Relaxed point defects in Ba3Sc2O5F2 (I4/mmm)

Each is one defect in a periodic cell, named by the atoms that it adds and removes. Nearby atoms may have rearranged, and its site needn't be the most stable one. Unless it was free, the lattice is the bulk crystal's, which may come from another functional.

One O vacancy (Ba27F18O44Sc18), relaxed in r2SCAN:
107
Lattice="12.4619 0 0 0 12.4619 0 -18.6928 -18.6928 11.0732" pbc="T T T"
Ba 0 -0.008 0.006
O 2.086 2.077 0.009
O 6.231 2.077 0
O 10.376 2.077 0.009
Ba 0 4.162 0.006
O 2.073 6.23 0.001
O 6.231 6.222 0
O 10.389 6.23 0.001
Ba 0 8.308 0.002
Ba 4.151 8.308 -0.001
Ba 8.311 8.308 -0.001
O 2.073 10.386 0.001
O 6.231 10.394 0
O 10.389 10.386 0.001
Sc -2.075 -2.075 2.002
Sc 2.075 -2.075 2.002
Sc 6.231 -2.074 1.997
Sc -2.127 2.077 1.996
Sc 2.127 2.077 1.996
Sc 6.231 2.077 2
Sc -2.075 6.229 2.002
Sc 2.075 6.229 2.002
Sc 6.231 6.228 1.997
O 4.153 -2.068 2.233
O 8.309 -2.068 2.233
O -2.048 0.013 2.247
O 2.048 0.013 2.247
O 6.231 0.003 2.248
O -2.048 4.141 2.247
O 2.048 4.141 2.247
O 6.231 4.151 2.248
O 4.153 6.221 2.233
O 8.309 6.221 2.233
O -2.082 8.308 2.242
O 2.082 8.308 2.242
O 6.231 8.308 2.241
O 0 -2.09 2.256
O 4.161 2.077 2.265
O 8.301 2.077 2.265
O 0 6.244 2.256
Ba -4.154 -4.154 3.883
Ba 0 -4.154 3.889
Ba 4.154 -4.154 3.883
Ba -4.155 -0.006 3.893
Ba 0 -0.02 3.917
Ba 4.155 -0.006 3.893
Ba -4.155 4.16 3.893
Ba 0 4.173 3.917
Ba 4.155 4.16 3.893
F -6.231 -6.235 4.43
F -2.121 -6.227 4.426
F 2.121 -6.227 4.426
F -6.231 -2.073 4.43
F -2.121 -2.081 4.426
F 2.121 -2.081 4.426
F -6.231 2.077 4.443
F -2.096 2.077 4.439
F 2.096 2.077 4.439
F -8.318 -8.307 6.64
F -4.144 -8.307 6.64
F -8.303 -4.154 6.639
F -4.159 -4.154 6.639
F 0 -4.154 6.645
F -8.318 -0.001 6.64
F -4.144 -0.001 6.64
F 0 -8.338 6.669
F 0 0.03 6.669
Ba -10.383 -10.385 7.19
Ba -6.231 -10.385 7.183
Ba -2.079 -10.385 7.19
Ba -10.384 -6.232 7.184
Ba -6.231 -6.226 7.19
Ba -2.077 -6.232 7.184
Ba -10.384 -2.076 7.184
Ba -6.231 -2.082 7.19
Ba -2.077 -2.076 7.184
O -12.462 -14.539 8.829
O -8.31 -14.54 8.827
O -4.152 -14.54 8.827
O -14.541 -12.465 8.836
O -10.383 -12.465 8.836
O -6.231 -12.458 8.812
O -12.462 -10.385 8.848
O -8.309 -10.385 8.831
O -4.153 -10.385 8.831
O -14.541 -8.305 8.836
O -10.383 -8.305 8.836
O -6.231 -8.312 8.812
O -12.462 -6.231 8.829
O -8.31 -6.23 8.827
O -4.152 -6.23 8.827
O -14.54 -4.154 8.825
O -10.384 -4.154 8.825
O -6.231 -4.154 8.835
Sc -12.462 -12.458 9.071
Sc -8.305 -12.462 9.073
Sc -4.157 -12.462 9.073
Sc -12.462 -8.312 9.071
Sc -8.305 -8.308 9.073
Sc -4.157 -8.308 9.073
Sc -12.462 -4.154 9.071
Sc -8.308 -4.154 9.078
Sc -4.153 -4.154 9.078
Ba -14.533 -14.524 11.058
Ba -10.39 -14.524 11.058
Ba -14.533 -6.245 11.058
Ba -10.39 -6.245 11.058
